Relaxed point defects in TeIn2S2 (R3m)

Each is one defect in a periodic cell, named by the atoms that it adds and removes. Nearby atoms may have rearranged, and its site needn't be the most stable one. Unless it was free, the lattice is the bulk crystal's, which may come from another functional.

Te in place of one In atom (In19S20Te11, charge +3), loosely relaxed in r2SCAN+rVV10:
50
Lattice="-10.1136 3.5035 0 -4.0455 -4.6713 -9.5852 -6.0682 -5.8391 9.5852" pbc="T T T"
Te -4.027 -4.577 -9.336
In -10.085 -3.512 -7.855
In -6.132 -3.38 -7.849
S -12.124 -0.228 -5.729
S -14.051 -3.593 -5.512
S -9.976 -3.607 -5.423
S -6.188 -3.559 -5.426
In -8.112 -1.959 -4.396
In -10.145 -6.106 -4.083
In -4.174 -2.318 -4.09
In -5.927 -6.058 -3.994
In -12.057 -2.554 -3.949
S -2.089 -1.222 -3.072
S -14.073 -1.192 -2.965
S -10.114 -1.086 -3.031
S -6.146 -1.065 -3.004
S -16.099 -4.867 -2.895
S -12.063 -4.875 -2.853
S -8.054 -5.189 -2.523
Te -8.121 -6.756 -0.651
Te -14.151 -3.385 -0.123
Te -10.153 -3.337 -0.052
Te -12.14 -7.068 -0.014
Te -6.029 -3.348 0.006
Te -16.254 -6.988 0.128
Te -8.024 0.116 0.11
Te -12.098 0.188 0.084
Te -4.016 0.085 0.154
In -6.157 -5.787 1.274
In -14.076 -5.689 1.348
In -10.077 -5.731 1.284
In -8.111 -2.295 1.484
In -12.189 -2.239 1.472
Te -18.175 -5.527 1.582
In -4.052 -2.29 1.635
In -10.045 1.144 1.666
S -10.132 -5.938 3.731
S -6.178 -5.905 3.715
S -14.191 -5.654 3.777
S -8.095 -2.389 3.907
S -12.159 -2.306 3.888
S -3.981 -2.328 4.068
In -8.164 -4.787 5.236
In -12.151 -4.605 5.346
In -16.202 -4.57 5.378
In -10.066 -1.304 5.449
In -14.134 -1.233 5.407
S -6.125 -3.761 6.559
S -10.122 -3.623 6.567
S -14.193 -3.517 6.581

Te in place of one In atom (In19S20Te11, charge +1), loosely relaxed in r2SCAN+rVV10:
50
Lattice="-10.1136 3.5035 0 -4.0455 -4.6713 -9.5852 -6.0682 -5.8391 9.5852" pbc="T T T"
Te -4.065 -4.676 -9.514
In -10.112 -3.501 -8.057
In -6.093 -3.504 -8.054
S -14.18 -3.519 -5.603
S -10.115 -3.452 -5.635
S -6.067 -3.459 -5.631
S -12.165 -0.025 -5.633
In -10.088 -5.769 -4.195
In -6.06 -5.771 -4.181
In -12.13 -2.34 -4.123
In -8.077 -2.317 -4.12
In -4.038 -2.342 -4.124
S -16.236 -4.73 -2.993
S -12.119 -4.702 -2.958
S -8.074 -4.669 -2.954
S -2.01 -1.179 -2.952
S -14.156 -1.187 -2.943
S -10.1 -1.158 -2.941
S -6.054 -1.142 -2.943
Te -8.127 -7.03 0.004
Te -14.178 -3.519 0.026
Te -10.102 -3.512 -0.001
Te -6.078 -3.491 0.009
Te -12.14 0.01 0.031
Te -4.062 0.031 0.012
Te -16.198 -6.997 0.06
Te -12.153 -7.003 0.056
Te -8.106 0.019 0.072
In -18.221 -5.834 1.528
In -14.177 -5.833 1.541
In -10.117 -5.833 1.497
In -6.11 -5.838 1.455
In -12.13 -2.346 1.452
In -8.098 -2.348 1.506
In -4.059 -2.313 1.461
In -10.141 1.161 1.556
S -10.11 -5.871 3.923
S -6.214 -5.931 3.876
S -11.958 -2.44 3.868
S -8.027 -2.352 3.935
S -4.036 -2.139 3.88
S -14.16 -5.804 3.968
Te -14.14 -1.169 5.317
In -16.229 -4.714 5.399
In -12.07 -4.698 5.401
In -8.119 -4.723 5.393
In -10.045 -1.207 5.394
S -5.969 -3.558 6.58
S -10.066 -3.516 6.618
S -14.139 -3.42 6.584

Te in place of one In atom (In19S20Te11, charge +2, atomic moments summing to 0.6 μB), loosely relaxed in r2SCAN+rVV10:
50
Lattice="-10.1136 3.5035 0 -4.0455 -4.6713 -9.5852 -6.0682 -5.8391 9.5852" pbc="T T T"
Te -14.032 -1.073 -9.286
In -10.007 -3.408 -8.028
In -6.062 -3.44 -7.833
S -10.015 -3.507 -5.57
S -14.096 -3.538 -5.517
S -12.375 -0.053 -5.536
S -6.219 -3.567 -5.412
In -8.146 -1.948 -4.47
In -10.127 -6.051 -4.056
In -5.974 -6.008 -3.955
In -12.087 -2.411 -4.04
In -4.17 -2.314 -4.034
S -2.092 -1.163 -2.973
S -10.09 -1.106 -3.013
S -6.176 -1.042 -3.042
S -16.122 -4.858 -2.92
S -12.036 -4.77 -2.902
S -14.131 -1.193 -2.869
S -8.069 -5.2 -2.498
Te -8.112 -6.864 -0.566
Te -16.138 -7.068 -0.27
Te -14.147 -3.429 -0.106
Te -12.072 -7.094 0.036
Te -10.113 -3.395 -0.019
Te -6.036 -3.385 0.044
Te -3.927 0.015 0.143
Te -12.081 0.117 0.125
Te -8.006 0.081 0.106
In -14.153 -5.809 1.254
In -6.157 -5.846 1.296
In -10.023 -5.785 1.355
In -12.175 -2.322 1.476
In -8.097 -2.293 1.517
Te -17.981 -5.68 1.626
In -4.045 -2.325 1.638
In -10.015 1.128 1.656
S -6.196 -5.898 3.741
S -14.283 -5.66 3.694
S -10.149 -5.869 3.8
S -8.097 -2.366 3.939
S -12.154 -2.294 3.891
S -4.012 -2.318 4.07
In -8.16 -4.762 5.294
In -12.149 -4.584 5.323
In -16.304 -4.612 5.381
In -14.176 -1.234 5.378
In -10.04 -1.238 5.461
S -14.228 -3.538 6.517
S -6.125 -3.73 6.575
S -10.131 -3.563 6.59

In in place of one S atom (In21S19Te10, charge +1), loosely relaxed in r2SCAN+rVV10:
50
Lattice="-10.1136 3.5035 0 -4.0455 -4.6713 -9.5852 -6.0682 -5.8391 9.5852" pbc="T T T"
Te -4.12 -4.686 -9.421
In -10.221 -3.497 -7.965
In -6.141 -3.433 -7.988
S -10.028 -3.52 -5.554
S -5.942 -3.517 -5.561
S -12.194 0.036 -5.566
S -14.144 -3.541 -5.47
In -3.975 -1.913 -4.543
In -10.107 -5.913 -4.13
In -7.917 -2.331 -4.117
In -6.282 -5.987 -4.031
In -11.772 -2.468 -3.891
S -5.894 -1.111 -3.024
S -12.089 -4.905 -2.868
S -16.217 -4.849 -2.91
S -8.197 -4.663 -2.907
S -9.8 -1.096 -2.906
In -14.106 -1.654 -2.518
Te -12.208 -7.071 -0.107
Te -10.154 -3.458 -0.085
Te -8.092 -7.049 -0.045
Te -14.201 -3.513 0.046
Te -6.084 -3.468 -0.013
Te -16.279 -7.024 0.102
Te -12.148 0.041 0.065
Te -8.17 0.049 0.119
Te -4.123 0.05 0.133
In -10.173 -5.848 1.272
In -14.159 -5.947 1.476
In -6.151 -5.813 1.474
In -12.14 -2.346 1.484
In -8.161 -2.35 1.471
In -4.077 -2.317 1.526
In -18.265 -5.796 1.59
In -10.156 1.196 1.709
S -10.122 -5.607 3.7
S -14.127 -5.828 3.883
S -6.089 -5.835 3.889
S -12.156 -2.31 3.896
S -8.061 -2.329 3.887
S -4.068 -2.376 3.954
In -16.175 -4.664 5.424
In -12.167 -4.612 5.382
In -8.026 -4.615 5.407
In -14.165 -1.244 5.423
In -10.111 -1.208 5.442
S -8.103 -6.969 6.561
S -10.102 -3.552 6.559
S -6.021 -3.565 6.631
S -14.17 -3.529 6.609

In in place of one S atom (In21S19Te10, charge +3), loosely relaxed in r2SCAN+rVV10:
50
Lattice="-10.1136 3.5035 0 -4.0455 -4.6713 -9.5852 -6.0682 -5.8391 9.5852" pbc="T T T"
Te -4.058 -4.673 -9.568
In -10.114 -3.553 -8.235
In -6.06 -3.548 -8.031
S -9.908 -3.592 -5.802
S -5.945 -3.532 -5.572
S -14.152 -3.394 -5.611
S -12.241 -0.055 -5.545
In -6.391 -6.003 -4.509
In -11.789 -2.505 -4.516
In -4.015 -1.934 -4.44
In -10.136 -5.862 -4.151
In -7.998 -2.305 -4.09
S -8.062 -4.699 -3.031
S -16.171 -4.553 -2.996
S -12.134 -4.576 -3.022
S -10.136 -1.235 -2.997
S -2.056 -1.179 -2.967
S -5.962 -1.159 -2.947
In -14.093 -1.61 -2.041
Te -3.989 0.013 -0.055
Te -12.179 -7.049 0.047
Te -6.124 -3.564 -0.008
Te -10.147 -3.506 -0.013
Te -8.131 -0.051 -0.007
Te -16.237 -6.963 0.064
Te -8.078 -7.04 0.073
Te -12.115 -0.038 0.082
Te -14.171 -3.578 0.274
In -10.141 -5.847 1.423
In -4.094 -2.316 1.373
In -8.163 -2.354 1.521
In -10.047 1.219 1.532
In -14.177 -6.052 1.641
In -18.271 -5.857 1.584
In -6.137 -5.828 1.616
In -12.086 -2.359 1.61
S -10.12 -5.606 3.849
S -4.22 -2.448 3.801
S -8.082 -2.294 3.943
S -14.147 -5.833 4.037
S -6.103 -5.849 4.029
S -12.14 -2.283 4.024
In -16.184 -4.675 5.511
In -12.137 -4.591 5.521
In -8.048 -4.603 5.497
In -14.182 -1.211 5.503
In -10.122 -1.148 5.46
S -14.162 -3.505 6.71
S -10.085 -3.465 6.666
S -6.035 -3.467 6.672

In in place of one S atom (In21S19Te10, charge -1), loosely relaxed in r2SCAN+rVV10:
50
Lattice="-10.1136 3.5035 0 -4.0455 -4.6713 -9.5852 -6.0682 -5.8391 9.5852" pbc="T T T"
Te -4.088 -4.65 -9.313
In -10.22 -3.499 -8.001
In -6.174 -3.424 -7.914
S -14.182 -3.635 -5.578
S -10.075 -3.551 -5.59
S -12.022 0.024 -5.575
S -6.078 -3.485 -5.53
In -10.116 -5.912 -4.169
In -7.935 -2.346 -4.121
In -11.846 -2.519 -3.882
In -6.291 -6.033 -3.839
In -3.949 -2.03 -3.817
In -14.124 -1.181 -3.037
S -16.292 -4.956 -2.923
S -12.105 -4.952 -2.9
S -8.284 -4.667 -2.871
S -9.829 -1.158 -2.915
S -6.101 -0.931 -2.894
Te -14.186 -3.524 -0.086
Te -12.142 -7.052 -0.013
Te -16.25 -7.037 0.046
Te -8.12 -7.035 0.005
Te -10.142 -3.56 -0.002
Te -6.043 -3.455 -0.044
Te -12.143 0.024 0.001
Te -8.145 0.036 0.026
Te -4.092 0.047 0.108
In -14.173 -5.864 1.435
In -6.077 -5.822 1.401
In -12.173 -2.363 1.426
In -8.121 -2.342 1.412
In -10.138 -5.899 1.512
In -4.032 -2.308 1.522
In -18.163 -5.796 1.628
In -10.134 1.111 1.63
S -14.111 -5.819 3.845
S -6.079 -5.832 3.81
S -12.19 -2.338 3.838
S -8.071 -2.345 3.824
S -10.099 -5.818 3.931
S -4.05 -2.371 3.944
In -8.056 -4.6 5.345
In -16.154 -4.71 5.373
In -12.167 -4.598 5.357
In -14.229 -1.256 5.364
In -10.138 -1.182 5.397
S -10.106 -3.494 6.535
S -14.203 -3.523 6.558
S -6.04 -3.537 6.575
S -7.867 -6.785 6.664

In in place of one S atom (In21S19Te10, charge -3), loosely relaxed in r2SCAN+rVV10:
50
Lattice="-10.1136 3.5035 0 -4.0455 -4.6713 -9.5852 -6.0682 -5.8391 9.5852" pbc="T T T"
In -10.315 -3.501 -7.995
In -6.245 -3.535 -7.959
S -11.956 0.033 -5.654
S -10.127 -3.533 -5.59
S -6.142 -3.443 -5.58
S -14.081 -3.558 -5.374
In -10.092 -5.885 -4.239
In -7.944 -2.29 -4.144
In -3.949 -2.047 -4.026
In -6.175 -5.951 -3.84
In -11.921 -2.525 -3.843
S -9.834 -1.124 -2.952
S -12.042 -4.978 -2.85
S -8.261 -4.665 -2.938
S -6.081 -0.932 -2.902
S -16.311 -4.854 -2.829
In -14.068 -1.053 -2.847
Te -12.41 -0.009 -0.743
Te -12.145 -7.118 0.009
Te -8.186 -7.101 0.014
Te -16.223 -7.029 0.04
Te -6.071 -3.559 -0.039
Te -10.181 -3.518 -0.02
Te -4.216 0.017 0.096
Te -8.258 0.055 0.051
Te -13.941 -3.407 0.186
Te -10.283 3.131 0.488
In -3.867 -2.458 1.321
In -6.082 -5.937 1.395
In -8.082 -2.367 1.389
In -14.153 -5.84 1.473
In -10.181 -5.841 1.498
In -11.841 -1.837 1.521
In -18.286 -5.929 1.569
In -10.402 0.559 1.88
S -6.055 -5.802 3.797
S -3.914 -2.382 3.799
S -8.08 -2.315 3.812
S -14.099 -5.814 3.883
S -10.097 -5.749 3.912
S -12.159 -2.398 3.982
In -16.163 -4.65 5.35
In -8.028 -4.555 5.32
In -14.141 -1.225 5.334
In -12.174 -4.555 5.48
In -10.18 -1.13 5.525
S -5.973 -3.497 6.505
S -7.894 -6.724 6.595
S -14.256 -3.471 6.618
S -10.048 -3.48 6.605

In in place of one S atom (In21S19Te10, charge +2, atomic moments summing to 0.6 μB), loosely relaxed in r2SCAN+rVV10:
50
Lattice="-10.1136 3.5035 0 -4.0455 -4.6713 -9.5852 -6.0682 -5.8391 9.5852" pbc="T T T"
Te -4.079 -4.691 -9.515
In -10.167 -3.535 -8.062
In -6.089 -3.519 -8.02
S -10.021 -3.531 -5.635
S -5.938 -3.536 -5.575
S -14.163 -3.437 -5.586
S -12.218 0.024 -5.545
In -6.328 -6.023 -4.455
In -3.974 -1.92 -4.475
In -10.113 -5.88 -4.143
In -11.894 -2.465 -4.15
In -7.97 -2.326 -4.099
S -8.038 -4.727 -3.023
S -16.174 -4.637 -2.987
S -5.923 -1.153 -2.986
S -12.095 -4.779 -2.91
S -9.972 -1.164 -2.93
In -14.151 -1.548 -2.225
Te -12.186 -7.056 0.005
Te -8.093 -7.045 0.028
Te -10.139 -3.481 -0.035
Te -6.14 -3.538 -0.019
Te -12.151 -0.034 -0.011
Te -4.068 0.041 0.031
Te -16.257 -6.999 0.103
Te -8.136 -0.013 0.055
Te -14.186 -3.556 0.166
In -10.149 -5.839 1.378
In -4.092 -2.335 1.378
In -8.154 -2.356 1.521
In -12.121 -2.349 1.541
In -14.171 -5.994 1.583
In -18.278 -5.834 1.6
In -6.141 -5.834 1.557
In -10.125 1.175 1.564
S -10.109 -5.593 3.804
S -4.174 -2.439 3.807
S -8.085 -2.3 3.937
S -14.132 -5.834 3.983
S -6.088 -5.844 3.971
S -12.134 -2.284 3.957
In -16.171 -4.664 5.482
In -12.138 -4.605 5.466
In -8.025 -4.598 5.474
In -14.16 -1.224 5.454
In -10.101 -1.177 5.468
S -8.1 -6.979 6.615
S -10.09 -3.506 6.635
S -14.144 -3.507 6.665
S -5.999 -3.507 6.652

In in place of one S atom (In21S19Te10, charge -2, atomic moments summing to 0.6 μB), loosely relaxed in r2SCAN+rVV10:
50
Lattice="-10.1136 3.5035 0 -4.0455 -4.6713 -9.5852 -6.0682 -5.8391 9.5852" pbc="T T T"
In -10.321 -3.494 -7.967
In -6.246 -3.501 -7.977
S -10.098 -3.521 -5.563
S -6.059 -3.47 -5.58
S -12.076 0.071 -5.57
S -14.071 -3.54 -5.386
In -10.071 -5.901 -4.235
In -7.939 -2.328 -4.137
In -3.952 -2.034 -4.139
In -6.165 -5.971 -4.02
In -11.889 -2.553 -3.782
S -8.188 -4.706 -2.963
S -9.81 -1.117 -2.931
S -6.031 -1.008 -2.93
S -12.025 -5.008 -2.837
S -16.275 -4.801 -2.849
In -14.079 -1.122 -2.782
Te -12.407 0.021 -0.799
Te -12.163 -7.104 -0.012
Te -6.091 -3.557 -0.017
Te -10.156 -3.478 -0.01
Te -8.191 -7.113 0.051
Te -16.262 -6.991 0.111
Te -4.231 0.041 0.112
Te -8.253 0.053 0.101
Te -13.973 -3.395 0.188
Te -10.303 3.164 0.452
In -3.865 -2.442 1.285
In -6.108 -5.932 1.423
In -8.074 -2.361 1.414
In -14.14 -5.823 1.471
In -10.203 -5.817 1.456
In -11.891 -1.835 1.503
In -18.348 -5.929 1.626
In -10.467 0.615 1.853
S -6.048 -5.829 3.828
S -3.919 -2.383 3.777
S -8.076 -2.308 3.838
S -14.112 -5.836 3.887
S -10.119 -5.719 3.878
S -12.139 -2.386 3.963
In -8.021 -4.548 5.337
In -14.108 -1.24 5.345
In -16.151 -4.652 5.378
In -12.161 -4.584 5.454
In -10.161 -1.144 5.521
S -5.95 -3.519 6.507
S -7.955 -6.756 6.575
S -14.209 -3.493 6.623
S -10.063 -3.492 6.608

In in place of one S atom (In21S19Te10, charge -4, atomic moments summing to 0.6 μB), loosely relaxed in r2SCAN+rVV10:
50
Lattice="-10.1136 3.5035 0 -4.0455 -4.6713 -9.5852 -6.0682 -5.8391 9.5852" pbc="T T T"
Te -14.303 -1.414 -9.217
In -6.28 -3.497 -8.053
In -10.332 -3.57 -7.988
S -6.18 -3.428 -5.669
S -11.95 0.071 -5.718
S -10.081 -3.58 -5.591
S -14.047 -3.66 -5.439
In -7.954 -2.296 -4.183
In -10.048 -5.912 -4.083
In -4.015 -2.044 -4.092
In -11.898 -2.537 -3.935
In -6.244 -6.031 -3.79
In -14.094 -1.095 -3.024
S -9.828 -1.125 -2.988
S -6.102 -0.917 -2.94
S -12.054 -4.962 -2.844
S -16.253 -4.933 -2.779
S -8.228 -4.587 -2.846
Te -12.459 -0.123 -0.959
Te -12.148 -7.074 -0.051
Te -16.212 -7.099 0.035
Te -8.102 -7.032 0.011
Te -10.105 -3.551 -0.003
Te -13.991 -3.447 0.11
Te -4.246 -0.015 0.054
Te -5.841 -3.414 0.233
Te -8.406 0.049 0.19
In -6.022 -5.871 1.448
In -14.164 -5.849 1.441
In -11.903 -1.866 1.385
In -18.243 -5.894 1.504
In -10.177 -5.875 1.478
In -8.06 -2.391 1.47
In -3.437 -2.337 1.484
In -10.701 0.723 1.851
S -14.111 -5.791 3.846
S -6.038 -5.806 3.855
S -10.112 -5.745 3.888
S -12.185 -2.387 3.931
S -8.073 -2.355 3.901
S -4.013 -2.332 4.057
In -16.182 -4.654 5.354
In -8.029 -4.56 5.377
In -12.2 -4.534 5.433
In -14.143 -1.212 5.405
In -10.16 -1.192 5.464
S -7.952 -6.758 6.584
S -14.264 -3.493 6.633
S -10.079 -3.5 6.615
S -6.006 -3.553 6.655

In in place of one Te atom (In21S20Te9, charge +1), loosely relaxed in r2SCAN+rVV10:
50
Lattice="-10.1136 3.5035 0 -4.0455 -4.6713 -9.5852 -6.0682 -5.8391 9.5852" pbc="T T T"
In -9.918 -3.481 -8.053
In -5.669 -3.816 -8.011
S -6.038 -3.571 -5.576
S -10.067 -3.464 -5.631
S -14.131 -3.491 -5.486
S -12.192 -0.009 -5.527
In -10.089 -5.769 -4.231
In -8.102 -2.371 -4.079
In -4.109 -2.419 -4.109
In -5.998 -5.837 -4.025
In -12.159 -2.325 -4.001
S -16.208 -4.709 -2.939
S -12.069 -4.723 -2.925
S -8.083 -4.722 -2.921
S -10.088 -1.151 -2.925
S -6.077 -1.161 -2.939
S -14.136 -1.148 -2.771
Te -14.128 -3.484 0.023
Te -10.142 -3.494 -0.01
Te -6.167 -3.53 0.025
Te -8.298 -7.288 0.092
Te -3.872 -0.054 0.088
Te -8.097 0.218 0.141
Te -12.212 -7.231 0.161
Te -16.38 -6.941 0.154
Te -11.939 0.216 0.181
In -6.213 -5.976 1.394
In -14.222 -5.818 1.534
In -10.208 -5.821 1.464
In -4.113 -2.438 1.506
In -12.105 -2.24 1.497
In -8.166 -2.233 1.471
In -18.666 -6.16 1.648
In -10.011 1.663 1.696
S -6.098 -5.864 3.81
S -10.139 -5.882 3.894
S -12.127 -2.34 3.921
S -8.116 -2.28 3.899
S -4.049 -2.305 3.925
S -14.133 -5.826 3.959
In -8.139 -4.653 5.207
In -16.179 -4.711 5.328
In -14.116 -1.132 5.269
In -12.091 -4.698 5.397
In -10.104 -1.169 5.516
S -8.036 -6.945 6.546
S -6.087 -3.569 6.475
S -10.102 -3.54 6.586
S -14.245 -3.437 6.557
In -6.171 -5.722 8.145

In in place of one Te atom (In21S20Te9, charge +3), loosely relaxed in r2SCAN+rVV10:
50
Lattice="-10.1136 3.5035 0 -4.0455 -4.6713 -9.5852 -6.0682 -5.8391 9.5852" pbc="T T T"
In -5.725 -3.752 -8.212
In -9.929 -3.46 -8.129
S -6.132 -3.657 -5.787
S -10.113 -3.317 -5.703
S -14.163 -3.451 -5.616
S -12.258 0.028 -5.625
In -10.103 -5.527 -4.334
In -4.282 -2.564 -4.341
In -6.079 -5.861 -4.102
In -12.228 -2.283 -4.07
In -8.16 -2.276 -4.098
S -8.1 -4.623 -2.975
S -6.038 -1.216 -3.021
S -10.172 -1.114 -2.952
S -16.136 -4.688 -2.939
S -12.083 -4.646 -2.947
S -14.224 -1.153 -2.874
Te -8.212 -7.116 0.012
Te -3.936 -0.114 0.021
Te -12.229 -7.125 0.102
Te -16.344 -6.906 0.111
Te -14.139 -3.462 0.073
Te -6.151 -3.533 0.081
Te -10.148 -3.436 0.069
Te -8.048 0.113 0.076
Te -12.099 0.104 0.157
In -10.19 -5.809 1.444
In -18.589 -5.963 1.509
In -6.173 -5.94 1.513
In -14.23 -5.798 1.578
In -4.142 -2.405 1.607
In -12.141 -2.291 1.609
In -8.124 -2.265 1.561
In -10.057 1.375 1.551
S -9.982 -5.972 3.89
S -6.046 -5.864 3.948
S -14.104 -5.743 4.018
S -12.119 -2.414 4.045
S -4.16 -2.351 4.046
S -8.026 -2.294 4.005
In -11.871 -4.825 5.268
In -8.046 -4.661 5.346
In -16.178 -4.685 5.383
In -14.084 -1.174 5.438
In -10.058 -1.2 5.539
S -10.059 -3.594 6.62
S -7.936 -6.937 6.75
S -6.038 -3.714 6.784
S -14.316 -3.426 6.821
In -6.101 -5.864 8.099

In in place of one Te atom (In21S20Te9, charge -1), loosely relaxed in r2SCAN+rVV10:
50
Lattice="-10.1136 3.5035 0 -4.0455 -4.6713 -9.5852 -6.0682 -5.8391 9.5852" pbc="T T T"
In -9.902 -3.465 -8.109
In -5.551 -3.396 -7.969
S -10.114 -3.508 -5.665
S -12.233 -0.011 -5.55
S -14.159 -3.589 -5.533
S -6.203 -3.545 -5.53
In -10.114 -5.782 -4.196
In -4.163 -2.47 -4.157
In -6.059 -5.869 -4.061
In -12.207 -2.361 -4.114
In -8.106 -2.396 -4.059
S -10.124 -1.193 -2.963
S -16.246 -4.722 -2.922
S -12.087 -4.712 -2.92
S -8.131 -4.74 -2.882
S -6.04 -1.145 -2.938
S -14.183 -1.21 -2.829
Te -12.328 -6.958 0.043
Te -10.08 -3.463 0.032
Te -14.133 -3.427 0.032
Te -7.902 0.01 0.01
Te -8.246 -7.234 0.076
Te -6.013 -3.504 0.073
Te -16.441 -6.897 0.218
Te -3.701 0.05 0.201
Te -11.839 0.194 0.222
In -6.212 -5.94 1.397
In -10.206 -5.842 1.41
In -14.305 -5.751 1.533
In -8.052 -2.28 1.495
In -3.955 -2.346 1.527
In -12.086 -2.243 1.497
In -18.949 -6.231 1.63
In -9.7 1.576 1.588
S -6.107 -5.869 3.826
S -10.162 -5.889 3.859
S -12.157 -2.353 3.926
S -8.093 -2.324 3.917
S -14.166 -5.817 3.957
S -4.07 -2.337 3.959
In -8.151 -4.69 5.242
In -16.216 -4.736 5.33
In -14.152 -1.164 5.318
In -12.114 -4.706 5.389
In -10.123 -1.148 5.504
S -6.11 -3.608 6.54
S -8.047 -6.969 6.564
S -14.252 -3.475 6.576
S -10.118 -3.536 6.568
In -6.192 -5.831 8.288

In in place of one Te atom (In21S20Te9, charge -3), loosely relaxed in r2SCAN+rVV10:
50
Lattice="-10.1136 3.5035 0 -4.0455 -4.6713 -9.5852 -6.0682 -5.8391 9.5852" pbc="T T T"
In -5.581 -3.815 -8.101
In -10.184 -3.489 -8.115
S -10.122 -3.473 -5.663
S -14.132 -3.56 -5.577
S -6.141 -3.502 -5.589
S -12.096 0.057 -5.519
In -10.092 -5.759 -4.194
In -6.019 -5.828 -4.172
In -4.086 -2.434 -4.167
In -8.034 -2.375 -4.08
In -12.157 -2.336 -4.138
S -16.245 -4.682 -2.954
S -12.084 -4.694 -2.919
S -8.096 -4.716 -2.928
S -14.161 -1.2 -2.878
S -10.062 -1.24 -2.911
S -6.006 -1.156 -2.907
Te -8.09 -7.113 0.047
Te -12.094 0.007 0.024
Te -12.206 -7.073 0.114
Te -16.281 -6.953 0.092
Te -10.108 -3.566 0.111
Te -14.148 -3.544 0.089
Te -6.076 -3.491 0.081
Te -8.222 0.04 0.096
Te -4.043 0.095 0.104
In -3.989 -2.276 1.435
In -18.763 -6.162 1.538
In -10.12 -5.976 1.475
In -14.222 -5.915 1.539
In -6.118 -5.884 1.459
In -12.122 -2.283 1.49
In -8.106 -2.276 1.499
In -10.175 1.783 1.498
S -10.102 -5.876 3.925
S -6.078 -5.832 3.889
S -12.154 -2.338 3.922
S -8.08 -2.309 3.934
S -4.046 -2.318 3.89
S -14.153 -5.834 3.971
In -8.109 -4.651 5.326
In -14.144 -1.145 5.318
In -16.199 -4.747 5.443
In -12.113 -4.705 5.44
In -10.118 -1.103 5.485
S -14.205 -3.478 6.607
S -10.105 -3.496 6.581
S -6.053 -3.546 6.58
S -8.016 -6.907 6.676
In -6.15 -5.774 8.485

In in place of one Te atom (In21S20Te9, charge +2, atomic moments summing to 0.6 μB), loosely relaxed in r2SCAN+rVV10:
50
Lattice="-10.1136 3.5035 0 -4.0455 -4.6713 -9.5852 -6.0682 -5.8391 9.5852" pbc="T T T"
In -5.687 -3.806 -8.09
In -9.912 -3.485 -8.076
S -6.077 -3.606 -5.658
S -10.082 -3.405 -5.651
S -14.138 -3.476 -5.521
S -12.219 0.015 -5.539
In -10.098 -5.664 -4.26
In -4.184 -2.49 -4.192
In -6.03 -5.843 -4.054
In -8.132 -2.333 -4.086
In -12.186 -2.31 -4.011
S -6.059 -1.179 -2.978
S -16.183 -4.698 -2.938
S -12.075 -4.698 -2.917
S -8.092 -4.683 -2.937
S -10.121 -1.131 -2.928
S -14.172 -1.15 -2.798
Te -14.122 -3.475 0.043
Te -10.139 -3.474 0.025
Te -6.161 -3.541 0.042
Te -8.262 -7.262 0.059
Te -12.224 -7.202 0.139
Te -3.895 -0.093 0.062
Te -8.076 0.186 0.119
Te -16.359 -6.93 0.168
Te -11.981 0.179 0.201
In -6.2 -5.975 1.43
In -10.192 -5.833 1.43
In -4.129 -2.439 1.545
In -8.14 -2.242 1.501
In -18.65 -6.119 1.62
In -14.214 -5.801 1.567
In -12.113 -2.265 1.552
In -10.006 1.599 1.651
S -10.053 -5.939 3.874
S -6.078 -5.866 3.853
S -8.081 -2.277 3.937
S -14.114 -5.769 4.006
S -12.135 -2.385 3.985
S -4.105 -2.317 3.976
In -8.105 -4.646 5.226
In -11.954 -4.779 5.296
In -14.108 -1.134 5.329
In -16.192 -4.691 5.355
In -10.088 -1.176 5.532
S -8.013 -6.924 6.61
S -10.088 -3.569 6.588
S -6.085 -3.606 6.569
S -14.331 -3.387 6.686
In -6.164 -5.758 8.012
